Relaxed point defects in Sc5TiN6 (C2/m)

Each is one defect in a periodic cell, named by the atoms that it adds and removes. Nearby atoms may have rearranged, and its site needn't be the most stable one. Unless it was free, the lattice is the bulk crystal's, which may come from another functional.

One interstitial Be atom (BeN36Sc30Ti6), relaxed in r2SCAN with the lattice free:
73
Lattice="0 9.4492 0 8.1869 -4.7246 -0.0005 3.639 0 -10.3113" pbc="T T T"
Sc 6.362 -1.573 -10.305
Sc 9.103 -0.009 -10.271
Sc 6.362 1.556 -10.305
Sc 3.646 3.143 -10.292
Sc 3.646 6.289 -10.292
N 10.035 -1.544 -8.963
N 7.232 -0.009 -8.963
N 4.574 1.525 -8.968
N 10.035 1.527 -8.963
N 7.308 3.19 -9.031
N 4.503 4.716 -8.967
N 9.957 4.716 -9.033
N 7.308 6.242 -9.031
N 4.574 7.907 -8.968
Ti 8.191 4.716 -8.121
Sc 8.192 -1.586 -7.715
Ti 5.469 -0.009 -7.735
Sc 2.735 1.565 -7.719
Sc 8.192 1.569 -7.715
Sc 5.467 3.142 -7.717
Ti 2.74 4.716 -7.722
Sc 5.467 6.29 -7.717
Sc 2.735 7.867 -7.719
N 6.343 -1.533 -6.457
N 3.705 -0.009 -6.454
N 9.15 -0.009 -6.459
N 6.343 1.515 -6.457
N 3.621 3.183 -6.46
N 3.621 6.25 -6.46
N 9.014 -3.306 -6.432
N 9.014 3.289 -6.432
N 6.539 4.716 -6.433
Be 8.189 4.716 -5.973
Sc 4.558 -1.578 -5.131
Sc 7.273 -0.009 -5.132
Sc 4.558 1.561 -5.131
Sc 1.829 3.155 -5.128
Sc 4.548 4.716 -5.132
Sc 1.829 6.277 -5.128
Sc 7.196 -2.988 -5.036
Sc 2.028 -0.009 -5.044
Sc 7.196 2.971 -5.036
N 8.165 4.716 -3.974
N 8.212 -1.525 -3.817
N 5.418 -0.009 -3.814
N 2.773 1.545 -3.818
N 8.212 1.508 -3.817
N 5.467 3.174 -3.815
N 2.685 4.716 -3.847
N 5.467 6.258 -3.815
N 2.773 7.887 -3.818
Sc 0.916 1.567 -2.571
Sc 3.632 3.14 -2.569
Ti 6.336 4.716 -2.556
Sc 3.632 6.292 -2.569
Sc 0.916 7.865 -2.571
Sc 6.364 -1.557 -2.535
Ti 3.677 -0.009 -2.504
Sc 6.364 1.54 -2.535
Ti 0.9 4.716 -2.549
N 7.26 -3.206 -1.325
N 4.527 -1.53 -1.3
N 1.87 -0.009 -1.316
N 7.335 -0.009 -1.291
N 4.527 1.513 -1.3
N 1.787 3.175 -1.314
N 7.26 3.189 -1.325
N 4.615 4.716 -1.343
N 1.787 6.257 -1.314
Sc 5.476 -3.133 -0.06
Sc 5.476 3.116 -0.06
Sc 2.699 4.716 -0.064
Sc 0.013 9.441 -0.008
